Relaxed structures: P42/mnm RuO2(101) on I4/mcm TiSb2(101)

5 cells of RuO2(101) on 4 of TiSb2(101), with [10-1] along [1-1-1]; the film is strained by +1.9% and −4.8% in the plane and +1.5% along its normal. The learned potential PET-MAD placed the film on the substrate, for up to three pairs of terminations. DFT then relaxed up to 6 Å on each side of the interface, with the rest of the substrate held and the rest of the film rigid, and the same atoms of each slab alone.

The interface (100 O, 50 Ru, 48 Sb and 24 Ti atoms), relaxed in r2SCAN+rVV10:
222
Lattice="5.5371 0 0 0.5059 21.308 0 0 0 38.4" pbc="T T F"
Sb 4.088 0.305 6.752
Sb 5.599 5.632 6.752
Sb 1.573 10.959 6.752
Sb 3.083 16.286 6.752
Ti 1.242 0.821 7.247
Ti 2.753 6.148 7.247
Ti 4.264 11.475 7.247
Ti 5.775 16.802 7.247
Sb 2.61 3.372 7.398
Sb 4.12 8.699 7.398
Sb 5.631 14.026 7.398
Sb 1.605 19.353 7.398
Sb 5.256 2.782 8.703
Sb 1.23 8.109 8.703
Sb 2.741 13.436 8.703
Sb 4.251 18.763 8.703
Ti 1.281 5.175 9.36
Ti 2.791 10.502 9.36
Ti 4.302 15.829 9.36
Ti 5.813 21.156 9.36
Sb 2.536 0.601 9.757
Sb 4.047 5.928 9.757
Sb 5.558 11.255 9.757
Sb 1.531 16.582 9.757
Sb 2.527 3.174 11.055
Sb 4.038 8.501 11.055
Sb 5.549 13.828 11.055
Sb 1.522 19.155 11.055
Ti 5.291 3.985 11.473
Ti 1.264 9.312 11.473
Ti 2.775 14.639 11.473
Ti 4.286 19.966 11.473
Sb 5.322 1.109 11.917
Sb 1.296 6.436 11.917
Sb 2.807 11.763 11.917
Sb 4.317 17.09 11.917
Sb 2.231 0.415 13.245
Sb 3.742 5.742 13.245
Sb 5.253 11.069 13.245
Sb 1.227 16.396 13.245
Ti 3.787 2.837 13.631
Ti 5.274 8.198 13.593
Ti 1.231 13.517 13.65
Ti 2.781 18.837 13.683
Sb 1.022 3.688 14.112
Sb 2.489 9.027 14.129
Sb 3.997 14.327 14.099
Sb 5.525 19.68 14.156
Sb 1.046 6.362 15.336
Sb 2.551 11.613 15.413
Sb 5.078 0.964 15.472
Sb 4.005 16.875 15.502
Ti 3.816 7.085 15.885
Ti 5.288 12.367 15.904
Ti 1.242 17.697 15.906
Ti 2.301 1.785 15.968
Sb 3.938 4.113 16.138
Sb 5.36 9.443 16.217
Sb 1.225 14.824 16.233
Sb 2.821 20.19 16.233
Sb 0.97 3.874 17.481
Sb 2.346 8.999 17.581
Sb 3.564 14.045 17.669
Sb 5.128 19.116 17.913
Ti 1.008 6.682 18.193
Ti 3.826 11.176 18.306
Ti 5.156 16.313 18.285
Sb 2.435 17.962 18.388
Sb 3.565 1.693 18.47
Sb 3.813 6.137 18.52
Sb 1.046 12.373 18.51
Ti 0.785 1.157 18.82
O 4.884 9.905 18.914
O 0.487 3.114 19.456
O 3.625 16.483 19.527
O 1.128 20.724 19.492
O 3.35 3.455 19.562
O 0.882 16.093 19.613
O 0.621 7.613 19.72
O 3.466 7.862 19.731
O 3.821 20.609 19.664
O 3.642 12.125 19.889
Ru 2.045 2.302 20.53
Ru 4.827 4.525 20.459
Ru 2.401 15.145 20.508
Ru 5.183 17.503 20.498
Ru 2.481 19.511 20.476
Ru 4.688 0.32 20.551
Ru 2.149 6.573 20.556
Ru 4.92 8.876 20.59
Ru 2.14 11.018 20.57
Ru 5.197 13.081 20.603
O 0.839 5.367 21.299
O 1.186 18.347 21.349
O 0.681 1.238 21.435
O 3.652 5.722 21.416
O 0.925 9.782 21.373
O 3.684 10.028 21.41
O 1.171 14.006 21.39
O 3.946 14.353 21.351
O 3.952 18.636 21.37
O 3.472 1.473 21.488
O 2.547 16.142 22.22
O 2.198 3.355 22.34
O 4.996 3.627 22.289
O 2.258 7.565 22.311
O 5.074 7.945 22.32
O 2.433 11.897 22.312
O 5.324 16.508 22.263
O 2.644 20.45 22.293
O 5.447 20.701 22.327
O 5.25 12.217 22.366
Ru 0.998 4.568 23.115
Ru 3.835 6.688 23.138
Ru 1.123 8.853 23.127
Ru 3.949 10.975 23.125
Ru 4.088 15.27 23.096
Ru 1.345 17.401 23.092
Ru 4.152 19.511 23.131
Ru 0.919 0.325 23.154
Ru 3.729 2.463 23.155
Ru 1.263 13.164 23.168
O 2.709 9.746 23.948
O 2.85 14.036 23.948
O 2.92 18.271 23.939
O 2.482 1.24 23.984
O 5.276 1.575 23.994
O 2.581 5.474 23.955
O 5.384 5.84 23.971
O 5.497 10.108 23.979
O 5.616 14.408 23.97
O 5.708 18.628 23.971
O 3.932 3.36 24.893
O 1.168 3.744 24.917
O 4.019 7.6 24.887
O 1.277 8.007 24.915
O 4.133 11.868 24.891
O 1.382 12.273 24.923
O 4.238 16.146 24.879
O 1.492 16.524 24.888
O 4.334 20.397 24.89
O 1.589 20.777 24.917
Ru 2.667 0.357 25.726
Ru 5.485 2.489 25.727
Ru 2.768 4.619 25.726
Ru 5.587 6.75 25.727
Ru 2.869 8.88 25.726
Ru 5.688 11.012 25.727
Ru 2.97 13.142 25.726
Ru 5.789 15.274 25.727
Ru 3.071 17.403 25.726
Ru 5.89 19.535 25.727
O 4.292 1.2 26.526
O 1.527 1.655 26.538
O 4.393 5.462 26.526
O 1.628 5.917 26.538
O 4.494 9.724 26.526
O 1.729 10.178 26.538
O 4.596 13.985 26.526
O 1.83 14.44 26.538
O 4.697 18.247 26.526
O 1.932 18.701 26.538
O 0.144 3.354 27.483
O 2.936 3.773 27.499
O 0.245 7.615 27.483
O 3.038 8.035 27.499
O 0.346 11.877 27.483
O 3.139 12.296 27.499
O 0.448 16.139 27.483
O 3.24 16.558 27.499
O 0.549 20.4 27.483
O 3.341 20.82 27.499
Ru 4.427 0.355 28.326
Ru 1.708 2.531 28.317
Ru 4.528 4.617 28.326
Ru 1.809 6.792 28.317
Ru 4.629 8.879 28.326
Ru 1.911 11.054 28.317
Ru 4.73 13.14 28.326
Ru 2.012 15.316 28.317
Ru 4.832 17.402 28.326
Ru 2.113 19.577 28.317
O 0.476 1.256 29.112
O 3.264 1.648 29.132
O 0.577 5.517 29.112
O 3.365 5.91 29.132
O 0.678 9.779 29.112
O 3.466 10.171 29.132
O 0.779 14.041 29.112
O 3.567 14.433 29.132
O 0.88 18.302 29.112
O 3.669 18.694 29.132
O 1.893 3.422 30.059
O 4.675 3.746 30.094
O 1.994 7.684 30.059
O 4.776 8.008 30.094
O 2.095 11.946 30.059
O 4.877 12.269 30.094
O 2.196 16.207 30.059
O 4.978 16.531 30.094
O 2.297 20.469 30.059
O 5.08 20.793 30.094
Ru 0.652 0.509 30.877
Ru 3.45 2.415 30.885
Ru 0.753 4.771 30.877
Ru 3.552 6.676 30.885
Ru 0.854 9.032 30.877
Ru 3.653 10.938 30.885
Ru 0.955 13.294 30.877
Ru 3.754 15.199 30.885
Ru 1.057 17.556 30.877
Ru 3.855 19.461 30.885
O 2.15 1.323 31.637
O 2.251 5.585 31.637
O 2.352 9.846 31.637
O 2.454 14.108 31.637
O 2.555 18.37 31.637
O 4.923 1.594 31.68
O 5.024 5.856 31.68
O 5.125 10.117 31.68
O 5.227 14.379 31.68
O 5.328 18.641 31.68

The strained slab of P42/mnm RuO2(101) alone (100 O and 50 Ru atoms), relaxed in r2SCAN+rVV10:
150
Lattice="5.5371 0 0 0.5059 21.308 0 0 0 25.6" pbc="T T F"
O 0.452 3.377 6.854
O 3.224 3.651 6.893
O 0.554 7.639 6.854
O 3.325 7.913 6.893
O 0.655 11.9 6.853
O 3.427 12.174 6.893
O 0.756 16.162 6.854
O 3.528 16.436 6.893
O 0.857 20.423 6.854
O 3.629 20.697 6.893
Ru 1.924 2.567 7.647
Ru 2.025 6.828 7.647
Ru 2.126 11.09 7.647
Ru 2.227 15.351 7.647
Ru 2.329 19.613 7.647
Ru 4.621 0.187 7.653
Ru 4.722 4.449 7.653
Ru 4.824 8.71 7.654
Ru 4.925 12.972 7.653
Ru 5.026 17.233 7.653
O 0.711 1.226 8.431
O 0.812 5.488 8.431
O 0.914 9.748 8.43
O 1.014 14.011 8.431
O 1.116 18.272 8.431
O 3.492 1.549 8.461
O 3.593 5.811 8.461
O 3.694 10.072 8.461
O 3.796 14.334 8.461
O 3.896 18.595 8.461
O 2.147 3.335 9.392
O 4.933 3.709 9.414
O 2.248 7.597 9.392
O 5.035 7.971 9.414
O 2.349 11.858 9.392
O 5.136 12.233 9.414
O 2.45 16.12 9.393
O 5.237 16.494 9.414
O 2.552 20.382 9.393
O 5.338 20.756 9.414
Ru 0.87 0.352 10.2
Ru 3.69 2.449 10.206
Ru 0.972 4.614 10.2
Ru 3.792 6.71 10.206
Ru 1.073 8.875 10.2
Ru 3.893 10.972 10.206
Ru 1.174 13.137 10.2
Ru 3.994 15.233 10.206
Ru 1.275 17.399 10.2
Ru 4.095 19.495 10.206
O 2.462 1.214 11.027
O 5.253 1.607 11.047
O 2.564 5.475 11.027
O 5.354 5.868 11.047
O 2.665 9.737 11.027
O 5.455 10.13 11.047
O 2.766 13.999 11.027
O 5.556 14.391 11.047
O 2.867 18.26 11.027
O 5.657 18.653 11.047
O 3.869 3.339 11.974
O 1.12 3.752 11.993
O 3.97 7.6 11.974
O 1.222 8.013 11.993
O 4.072 11.862 11.974
O 1.323 12.275 11.993
O 4.173 16.123 11.974
O 1.424 16.537 11.993
O 4.274 20.385 11.974
O 1.525 20.798 11.993
Ru 2.618 0.357 12.803
Ru 5.437 2.489 12.804
Ru 2.719 4.619 12.803
Ru 5.538 6.75 12.804
Ru 2.82 8.88 12.803
Ru 5.639 11.012 12.804
Ru 2.921 13.142 12.803
Ru 5.74 15.274 12.804
Ru 3.023 17.403 12.803
Ru 5.841 19.535 12.804
O 4.244 1.2 13.603
O 1.478 1.655 13.615
O 4.345 5.462 13.603
O 1.579 5.917 13.615
O 4.446 9.724 13.603
O 1.681 10.178 13.615
O 4.547 13.985 13.603
O 1.782 14.44 13.615
O 4.648 18.247 13.603
O 1.883 18.701 13.615
O 0.096 3.354 14.56
O 2.888 3.773 14.576
O 0.197 7.615 14.56
O 2.989 8.035 14.576
O 0.298 11.877 14.56
O 3.09 12.296 14.576
O 0.399 16.139 14.56
O 3.191 16.558 14.576
O 0.5 20.4 14.56
O 3.293 20.82 14.576
Ru 4.378 0.355 15.403
Ru 1.659 2.531 15.394
Ru 4.479 4.617 15.403
Ru 1.761 6.792 15.394
Ru 4.581 8.879 15.403
Ru 1.862 11.054 15.394
Ru 4.682 13.14 15.403
Ru 1.963 15.316 15.394
Ru 4.783 17.402 15.403
Ru 2.064 19.577 15.394
O 0.427 1.256 16.189
O 3.215 1.648 16.209
O 0.528 5.517 16.189
O 3.316 5.91 16.209
O 0.629 9.779 16.189
O 3.418 10.171 16.209
O 0.731 14.041 16.189
O 3.519 14.433 16.209
O 0.832 18.302 16.189
O 3.62 18.694 16.209
O 1.844 3.422 17.136
O 1.945 7.684 17.136
O 2.047 11.946 17.136
O 2.148 16.207 17.136
O 2.249 20.469 17.136
O 4.626 3.746 17.171
O 4.727 8.008 17.171
O 4.828 12.269 17.171
O 4.93 16.531 17.171
O 5.031 20.793 17.171
Ru 0.603 0.509 17.954
Ru 3.402 2.415 17.962
Ru 0.705 4.771 17.954
Ru 3.503 6.676 17.962
Ru 0.806 9.032 17.954
Ru 3.604 10.938 17.962
Ru 0.907 13.294 17.954
Ru 3.705 15.199 17.962
Ru 1.008 17.556 17.954
Ru 3.807 19.461 17.962
O 2.101 1.323 18.714
O 2.203 5.585 18.714
O 2.304 9.846 18.714
O 2.405 14.108 18.714
O 2.506 18.37 18.714
O 4.875 1.594 18.757
O 4.976 5.856 18.757
O 5.077 10.117 18.757
O 5.178 14.379 18.757
O 5.279 18.641 18.757
